Relaxed structures from a DFT study of TiF4 adsorbed on bare NiAl(110)

They can include metastable forms and reference structures, such as a clean host or a free molecule. Learned potentials proposed many of the starting structures, and made any amorphous part.

A slab (Al32F4Ni32Ti), relaxed in rev-vdW-DF2 with the first 32 atoms held:
69
Lattice="11.5225 0 0 -5.7612 8.1476 0 0 0 23.1863" pbc="T T F"
Al 1.441 0 5.04
Al 4.321 0 5.04
Al 7.202 0 5.04
Al 10.082 0 5.04
Ni 0 2.037 5.04
Ni 2.88 2.037 5.04
Ni 5.761 2.037 5.04
Ni 8.641 2.037 5.04
Al -1.441 4.074 5.04
Al 1.441 4.074 5.04
Al 4.321 4.074 5.04
Al 7.202 4.074 5.04
Ni -2.88 6.111 5.04
Ni 0 6.111 5.04
Ni 2.88 6.111 5.04
Ni 5.761 6.111 5.04
Ni 0 0 7.078
Ni 2.88 0 7.078
Ni 5.761 0 7.078
Ni 8.641 0 7.078
Al -1.441 2.037 7.078
Al 1.441 2.037 7.078
Al 4.321 2.037 7.078
Al 7.202 2.037 7.078
Ni -2.88 4.074 7.078
Ni 0 4.074 7.078
Ni 2.88 4.074 7.078
Ni 5.761 4.074 7.078
Al -4.321 6.111 7.078
Al -1.441 6.111 7.078
Al 1.441 6.111 7.078
Al 4.321 6.111 7.078
Al 7.157 0.004 9.05
Al 4.312 -0.001 9.097
Ni -0.005 2.031 9.108
Ni 2.889 2.049 9.076
Ni 8.65 2.019 9.106
Ni 5.747 2.051 9.081
Al -1.438 4.061 9.104
Al 1.436 4.074 9.118
Al 4.32 4.093 9.098
Al 7.21 4.074 9.107
Ni -2.865 6.095 9.083
Ni 0.006 6.102 9.116
Ni 5.761 6.116 9.117
Al -4.285 8.147 9.075
Al 4.331 8.145 9.123
Ni 2.855 6.133 9.178
Ni 0.112 0.009 10.956
Ni 2.898 0.003 11.029
Ni 5.735 0.002 10.99
Ni 8.532 0.042 10.975
Ni -2.85 4.048 11.024
Ni -0.03 4.045 11.034
Ni 2.902 4.085 11.004
Ni 5.755 4.085 11.018
Al 1.471 2.057 11.239
Al 7.172 2.074 11.216
Al -4.28 6.092 11.232
Al -1.446 6.103 11.249
Al 4.321 2.048 11.252
Al 1.404 6.061 11.443
Al 4.37 6.115 11.372
Al 10.094 2.008 11.486
F 1.696 6.42 13.249
F 4.296 6.635 13.222
Ti 2.907 8.031 13.224
F 9.994 1.379 13.28
F 7.482 0.844 14.151

A slab (Al32F4Ni32Ti), relaxed in vdW-DF2 with the first 32 atoms held:
69
Lattice="11.7522 0 0 -5.8761 8.3101 0 0 0 23.6486" pbc="T T F"
Al 1.469 0 5.141
Al 4.407 0 5.141
Al 7.346 0 5.141
Al 10.283 0 5.141
Ni 0 2.078 5.141
Ni 2.938 2.078 5.141
Ni 5.876 2.078 5.141
Ni 8.814 2.078 5.141
Al -1.469 4.155 5.141
Al 1.469 4.155 5.141
Al 4.407 4.155 5.141
Al 7.346 4.155 5.141
Ni -2.938 6.233 5.141
Ni 0 6.233 5.141
Ni 2.938 6.233 5.141
Ni 5.876 6.233 5.141
Ni 0 0 7.219
Ni 2.938 0 7.219
Ni 5.876 0 7.219
Ni 8.814 0 7.219
Al -1.469 2.078 7.219
Al 1.469 2.078 7.219
Al 4.407 2.078 7.219
Al 7.346 2.078 7.219
Ni -2.938 4.155 7.219
Ni 0 4.155 7.219
Ni 2.938 4.155 7.219
Ni 5.876 4.155 7.219
Al -4.407 6.233 7.219
Al -1.469 6.233 7.219
Al 1.469 6.233 7.219
Al 4.407 6.233 7.219
Al 7.302 0.003 9.243
Ni 2.945 2.093 9.247
Al 4.396 0 9.28
Al 10.285 0 9.328
Ni 0 2.071 9.265
Ni 5.86 2.093 9.25
Ni 8.817 2.06 9.268
Al -1.465 4.138 9.293
Al 1.462 4.155 9.309
Al 4.405 4.175 9.287
Al 7.356 4.158 9.298
Ni -2.918 6.212 9.256
Ni 0.002 6.222 9.28
Ni 5.875 6.241 9.286
Al -4.363 8.308 9.258
Ni 2.91 6.259 9.377
Ni 0.129 0.013 11.177
Ni 5.832 0 11.215
Ni 8.688 0.072 11.236
Ni 2.955 4.168 11.238
Ni 2.965 0.003 11.265
Ni -2.893 4.123 11.264
Ni -0.034 4.118 11.279
Ni 5.872 4.165 11.253
Al 7.308 2.126 11.432
Al 1.503 2.096 11.471
Al 4.405 2.092 11.489
Al -4.358 6.212 11.46
Al -1.474 6.223 11.485
Al 4.479 6.219 11.616
Al 1.412 6.166 11.697
Al -1.438 2.06 11.785
F 1.726 6.54 13.505
F 4.383 6.754 13.46
Ti 2.964 8.179 13.538
F 10.194 1.393 13.571
F 7.622 0.842 14.468
